Relaxed surfaces of CaAg2Ga (Pnma)

Miller indices refer to the conventional cell with roughly a = 7.8 Å, b = 7.5 Å, c = 5.8 Å. A slab's termination, or an adsorbate's site, needn't be the most stable one. Unless it was free, the lattice is the bulk crystal's, which may come from another functional.

A (101) slab (24 Ag, 12 Ca and 12 Ga atoms), relaxed in r2SCAN:
48
Lattice="7.3925 0 0 0 9.6891 0 0 0 27.9307" pbc="T T F"
Ca 5.544 7.554 7.635
Ca 1.848 3.073 7.886
Ag 4.174 0.728 8.241
Ag 6.915 0.728 8.241
Ga 1.848 6.152 8.183
Ag 4.102 5.063 9.007
Ag 6.987 5.063 9.007
Ga 1.848 0.271 9.147
Ga 5.544 2.874 9.09
Ag 0.406 7.862 9.713
Ag 3.29 7.862 9.713
Ag 0.417 2.479 10.567
Ag 3.279 2.479 10.567
Ga 5.544 6.831 10.571
Ca 5.544 0.235 10.921
Ca 1.848 5.433 11.23
Ca 5.544 4.117 12.062
Ca 1.848 9.397 12.315
Ga 1.848 2.749 12.789
Ag 4.117 7.144 12.762
Ag 6.972 7.144 12.762
Ag 4.107 1.7 13.598
Ag 6.982 1.7 13.598
Ga 5.544 9.198 13.924
Ga 1.848 6.757 14.006
Ag 0.411 4.566 14.333
Ag 3.286 4.566 14.333
Ga 5.544 3.517 15.142
Ag 0.421 8.811 15.169
Ag 3.275 8.811 15.169
Ca 5.544 6.559 15.616
Ca 1.848 2.149 15.869
Ca 5.544 0.833 16.701
Ca 1.848 6.031 17.009
Ag 4.113 3.787 17.364
Ag 6.976 3.787 17.364
Ga 1.848 9.124 17.36
Ag 4.103 8.093 18.217
Ag 6.986 8.093 18.217
Ga 1.848 3.392 18.841
Ga 5.544 5.995 18.784
Ag 0.405 1.203 18.924
Ag 3.291 1.203 18.924
Ga 5.544 0.114 19.748
Ag 0.477 5.538 19.69
Ag 3.219 5.538 19.69
Ca 5.544 3.193 20.044
Ca 1.848 8.401 20.295

A (110) slab (16 Ag, 8 Ca and 8 Ga atoms), relaxed in r2SCAN:
32
Lattice="5.759 0 0 0 10.7407 0 0 0 24.4351" pbc="T T F"
Ga 4.924 10.624 7.627
Ag 3.26 1.852 7.773
Ca 4.811 4.781 8.1
Ag 5.19 8.006 8.091
Ag 1.854 6.457 8.224
Ca 2.048 9.663 8.278
Ag 0.533 1.695 8.847
Ga 1.96 3.918 8.826
Ga 3.515 7.548 10.048
Ag 5.111 9.741 10.319
Ca 3.632 1.814 10.703
Ag 3.37 4.95 10.891
Ag 0.543 3.579 11.017
Ca 0.651 6.735 10.961
Ga 0.765 0.853 11.455
Ag 2.34 9.411 11.552
Ag 3.419 6.982 12.884
Ga 4.994 4.799 12.98
Ag 5.216 2.074 13.418
Ag 2.389 0.703 13.544
Ca 5.108 9.658 13.474
Ca 2.127 3.838 13.732
Ag 0.648 6.652 14.116
Ga 2.244 8.845 14.387
Ga 3.8 1.734 15.609
Ag 5.226 3.958 15.588
Ca 3.711 6.73 16.157
Ag 3.905 9.936 16.211
Ca 0.948 0.872 16.335
Ag 0.569 8.388 16.344
Ag 2.499 3.801 16.663
Ga 0.835 5.769 16.808

A (201) slab (32 Ag, 16 Ca and 16 Ga atoms), relaxed in r2SCAN:
64
Lattice="7.3925 0 0 0 13.906 0 0 0 27.5827" pbc="T T F"
Ag 4.164 1.953 7.641
Ag 6.925 1.953 7.641
Ca 1.848 4.201 8.096
Ga 1.848 1.123 8.329
Ag 0.346 12.914 8.372
Ag 3.351 12.914 8.372
Ga 5.544 11.461 8.48
Ca 1.848 10.161 8.712
Ca 5.544 8.387 9.147
Ga 5.544 3.601 9.178
Ga 1.848 7.086 9.246
Ag 4.073 5.682 9.814
Ag 7.015 5.682 9.814
Ca 5.544 0.486 9.98
Ag 0.415 2.691 10.426
Ag 3.282 2.691 10.426
Ag 4.111 11.144 10.71
Ag 6.978 11.144 10.71
Ca 1.848 13.39 11.147
Ag 0.404 8.163 11.351
Ag 3.292 8.163 11.351
Ga 5.544 6.868 11.807
Ga 1.848 10.317 11.799
Ca 1.848 5.352 11.971
Ca 5.544 3.785 12.354
Ga 5.544 12.656 12.521
Ga 1.848 2.249 12.578
Ag 4.107 0.94 12.968
Ag 6.982 0.94 12.968
Ca 5.544 9.634 13.165
Ag 0.419 11.844 13.609
Ag 3.277 11.844 13.609
Ag 4.115 6.428 13.974
Ag 6.974 6.428 13.974
Ca 1.848 8.638 14.417
Ag 0.41 3.426 14.615
Ag 3.286 3.426 14.615
Ga 5.544 2.117 15.005
Ga 1.848 5.616 15.062
Ca 1.848 0.581 15.229
Ca 5.544 12.92 15.612
Ga 5.544 7.955 15.783
Ga 1.848 11.404 15.776
Ag 4.101 10.109 16.232
Ag 6.988 10.109 16.232
Ca 5.544 4.882 16.436
Ag 0.415 7.128 16.873
Ag 3.281 7.128 16.873
Ag 4.111 1.675 17.157
Ag 6.978 1.675 17.157
Ca 1.848 3.88 17.602
Ag 0.377 12.59 17.769
Ag 3.319 12.59 17.769
Ga 5.544 11.186 18.337
Ga 1.848 0.765 18.404
Ca 1.848 9.885 18.436
Ca 5.544 8.11 18.871
Ga 1.848 6.811 19.103
Ag 4.042 5.358 19.211
Ag 7.047 5.358 19.211
Ga 5.544 3.243 19.254
Ca 5.544 0.165 19.487
Ag 0.468 2.413 19.942
Ag 3.229 2.413 19.942

A (100) slab (16 Ag, 8 Ca and 8 Ga atoms), relaxed in r2SCAN:
32
Lattice="5.759 0 0 0 7.3925 0 0 0 30.1291" pbc="T T F"
Ca 0.851 1.848 7.677
Ga 2.133 5.544 8.165
Ag 3.403 0.389 8.711
Ag 3.403 3.307 8.711
Ag 0.591 4.117 9.77
Ag 0.591 6.972 9.77
Ga 5.01 1.848 10.173
Ca 3.684 5.544 10.91
Ca 2.111 1.848 11.39
Ga 0.789 5.544 12.112
Ag 5.205 0.413 12.534
Ag 5.205 3.283 12.534
Ag 2.345 4.106 13.685
Ag 2.345 6.982 13.685
Ga 3.648 1.848 14.101
Ca 4.985 5.544 14.805
Ca 0.774 1.848 15.324
Ga 2.111 5.544 16.028
Ag 3.414 0.41 16.444
Ag 3.414 3.286 16.444
Ag 0.554 4.11 17.595
Ag 0.554 6.979 17.595
Ga 4.97 1.848 18.017
Ca 3.648 5.544 18.739
Ca 2.075 1.848 19.219
Ga 0.749 5.544 19.956
Ag 5.168 0.421 20.359
Ag 5.168 3.275 20.359
Ag 2.356 4.085 21.418
Ag 2.356 7.004 21.418
Ga 3.626 1.848 21.964
Ca 4.908 5.544 22.452

A (001) slab (16 Ag, 8 Ca and 8 Ga atoms), relaxed in r2SCAN:
32
Lattice="7.3925 0 0 0 7.7918 0 0 0 25.2318" pbc="T T F"
Ca 1.848 4.084 7.63
Ga 5.544 0.92 7.69
Ag 4.152 6.435 7.957
Ag 6.936 6.435 7.957
Ag 0.418 1.396 8.862
Ag 3.278 1.396 8.862
Ca 5.544 3.73 8.994
Ga 1.848 6.829 8.984
Ga 1.848 2.949 10.448
Ca 5.544 7.542 10.49
Ag 0.423 5.26 10.657
Ag 3.273 5.26 10.657
Ag 4.116 2.51 11.718
Ag 6.973 2.51 11.718
Ca 1.848 0.225 11.915
Ga 5.544 4.85 11.909
Ga 5.544 0.954 13.323
Ca 1.848 4.121 13.317
Ag 4.116 6.406 13.513
Ag 6.973 6.406 13.513
Ag 0.423 1.364 14.574
Ag 3.273 1.364 14.574
Ca 5.544 3.646 14.742
Ga 1.848 6.845 14.784
Ga 1.848 2.933 16.248
Ca 5.544 7.626 16.238
Ag 0.418 5.292 16.37
Ag 3.278 5.292 16.37
Ag 4.152 2.54 17.274
Ag 6.936 2.54 17.274
Ga 5.544 4.816 17.542
Ca 1.848 0.188 17.601

A (211) slab (32 Ag, 16 Ca and 16 Ga atoms), relaxed in r2SCAN:
64
Lattice="9.371 0 0 -2.2925 11.9696 0 0 0 26.86" pbc="T T F"
Ag 1.696 1.172 7.842
Ga 5.308 10.153 8.011
Ga 0.919 3.588 8.444
Ca 3.032 8.168 8.435
Ag -1.595 10.583 8.547
Ca 4.343 2.316 8.775
Ag 7.682 4.324 8.793
Ag 0.443 6.164 8.767
Ca 8.306 1.2 9.09
Ca 6.979 7.57 9.223
Ga 0.82 11.39 9.194
Ag 3.353 11.392 9.234
Ag 2.875 4.952 9.579
Ag 0.365 8.896 9.743
Ga 5.465 4.944 9.929
Ag 1.718 2.139 10.611
Ag 5.309 9.886 10.608
Ga 1.712 6.99 10.948
Ag 6.429 2.865 11.242
Ag 4.303 7.08 11.177
Ca -0.162 4.508 11.408
Ag 4.03 0.758 11.534
Ga 6.651 0.27 11.58
Ca -1.241 10.875 11.703
Ca 2.55 9.738 12.115
Ag -0.509 7.729 12.264
Ca 3.727 4.054 12.447
Ga 6.343 8.287 12.358
Ag 8.77 1.564 12.479
Ag 6.462 5.687 12.451
Ga 2.032 1.475 13.138
Ag 1.678 6.342 13.442
Ag 5.401 10.7 13.418
Ga 7.339 3.597 13.722
Ca 5.644 1.019 14.413
Ag 0.601 3.509 14.381
Ag 0.616 11.355 14.409
Ga 0.735 8.754 14.502
Ag -1.784 9.313 14.596
Ca 4.529 7.304 14.745
Ca -1.051 6.167 15.157
Ag 5.341 4.315 15.326
Ga 2.72 4.802 15.28
Ca 0.162 0.564 15.452
Ag 2.942 2.208 15.618
Ag 2.775 9.962 15.683
Ga 5.366 10.052 15.912
Ag 7.653 2.933 16.249
Ag 1.77 7.156 16.252
Ga 3.906 0.129 16.931
Ag 6.713 8.146 17.117
Ag 6.496 0.12 17.281
Ag 3.726 5.65 17.626
Ca 0.1 9.472 17.637
Ga 6.259 5.652 17.666
Ca 1.065 3.872 17.77
Ag 1.689 0.748 18.067
Ca 5.028 2.756 18.085
Ag 6.635 10.877 18.093
Ag -0.698 6.458 18.313
Ga 8.452 1.484 18.416
Ca 4.046 8.873 18.425
Ga 1.77 6.888 18.849
Ag 7.675 3.9 19.018

A (301) slab (40 Ag, 20 Ca and 20 Ga atoms), relaxed in r2SCAN:
80
Lattice="7.3925 0 0 0 18.9528 0 0 0 25.7284" pbc="T T F"
Ga 5.544 0.602 7.531
Ca 5.544 16.438 7.736
Ag 4.14 13.157 7.911
Ag 6.949 13.157 7.911
Ca 1.848 7.151 7.984
Ga 5.544 8.482 7.988
Ga 1.848 4.005 8.062
Ag 0.359 9.94 8.1
Ag 3.337 9.94 8.1
Ca 5.544 5.318 8.166
Ag 4.053 2.55 8.384
Ag 7.036 2.55 8.384
Ga 1.848 12.063 8.396
Ag 0.408 18.601 8.494
Ag 3.288 18.601 8.494
Ca 1.848 15.139 8.759
Ca 5.544 11.085 9.936
Ga 5.544 14.236 9.881
Ag 4.114 7.755 10.12
Ag 6.975 7.755 10.12
Ag 0.388 4.723 10.307
Ag 3.308 4.723 10.307
Ca 1.848 1.864 10.484
Ga 1.848 17.665 10.479
Ca 5.544 0.231 10.637
Ga 5.544 3.332 10.553
Ag 4.103 16.311 10.677
Ag 6.985 16.311 10.677
Ag 0.431 13.157 10.795
Ag 3.266 13.157 10.795
Ca 1.848 9.922 10.911
Ga 1.848 6.77 11.052
Ga 5.544 8.934 12.16
Ca 5.544 5.841 12.346
Ag 4.122 2.547 12.644
Ag 6.966 2.547 12.644
Ga 1.848 12.383 12.844
Ca 1.848 15.547 12.783
Ag 0.416 18.436 12.755
Ag 3.281 18.436 12.755
Ca 5.544 13.905 12.945
Ga 5.544 17.07 12.884
Ag 4.112 11.016 12.973
Ag 6.977 11.016 12.973
Ag 0.426 7.953 13.085
Ag 3.27 7.953 13.085
Ca 1.848 4.659 13.383
Ga 1.848 1.565 13.568
Ga 5.544 3.73 14.676
Ca 5.544 0.578 14.817
Ag 4.127 16.295 14.933
Ag 6.962 16.295 14.933
Ca 1.848 10.269 15.092
Ag 0.407 13.141 15.052
Ag 3.289 13.141 15.052
Ga 1.848 7.168 15.176
Ca 5.544 8.635 15.245
Ga 5.544 11.788 15.249
Ag 4.085 5.777 15.421
Ag 7.004 5.777 15.421
Ag 0.417 2.744 15.608
Ag 3.279 2.744 15.608
Ga 1.848 15.217 15.847
Ca 1.848 18.367 15.792
Ca 5.544 14.314 16.97
Ag 4.104 10.852 17.234
Ag 6.985 10.852 17.234
Ag 0.356 7.95 17.344
Ag 3.34 7.95 17.344
Ga 5.544 17.39 17.332
Ag 4.056 0.56 17.629
Ag 7.033 0.56 17.629
Ca 1.848 5.182 17.563
Ga 1.848 2.018 17.74
Ca 5.544 3.349 17.744
Ga 5.544 6.494 17.666
Ag 0.444 16.296 17.817
Ag 3.252 16.296 17.817
Ca 1.848 13.015 17.992
Ga 1.848 9.898 18.198

A (111) slab (24 Ag, 12 Ca and 12 Ga atoms), relaxed in r2SCAN:
48
Lattice="9.371 0 0 3.5392 9.0195 0 0 0 27.0328" pbc="T T F"
Ag 3.943 7.422 7.91
Ca 10.685 8.994 8.287
Ag 5.196 2.498 8.489
Ga 4.436 4.961 8.527
Ag 11.15 5.794 8.621
Ca 7.813 4.004 9.144
Ga 1.569 0.19 9.344
Ag 6.325 6.746 9.259
Ga 8.939 6.792 9.51
Ca 2.49 3.004 9.948
Ag 4.154 0.188 9.975
Ag 8.937 1.357 10.625
Ga 6.32 1.711 10.689
Ca 3.421 6.922 10.933
Ag 5.241 4.317 11.025
Ag 9.944 5.184 11.372
Ag 9.946 8.298 11.584
Ag 1.806 0.267 12.065
Ca 7.265 6.729 12.167
Ag 7.624 3.419 12.371
Ga 10.244 2.809 12.582
Ag 2.917 4.426 12.969
Ca 4.481 1.643 13.208
Ga 10.907 6.759 13.406
Ga 5.542 4.549 13.626
Ca 8.429 0.645 13.825
Ag 4.161 6.882 14.064
Ga 6.205 8.499 14.451
Ag 8.825 7.889 14.662
Ca 9.185 4.579 14.866
Ag 1.733 2.021 14.968
Ag 6.504 3.01 15.448
Ag 6.505 6.124 15.661
Ag 11.209 6.991 16.007
Ca 3.657 4.386 16.1
Ga 6.59 0.578 16.344
Ag 3.973 0.931 16.408
Ag 8.756 2.1 17.057
Ca 4.588 8.304 17.085
Ga 7.51 4.516 17.523
Ga 1.97 2.098 17.689
Ag 10.124 4.562 17.773
Ca 8.636 7.304 17.889
Ag 5.3 5.514 18.412
Ga 2.642 6.347 18.506
Ag 11.254 8.81 18.543
Ca 5.765 2.314 18.746
Ag 3.135 3.886 19.122
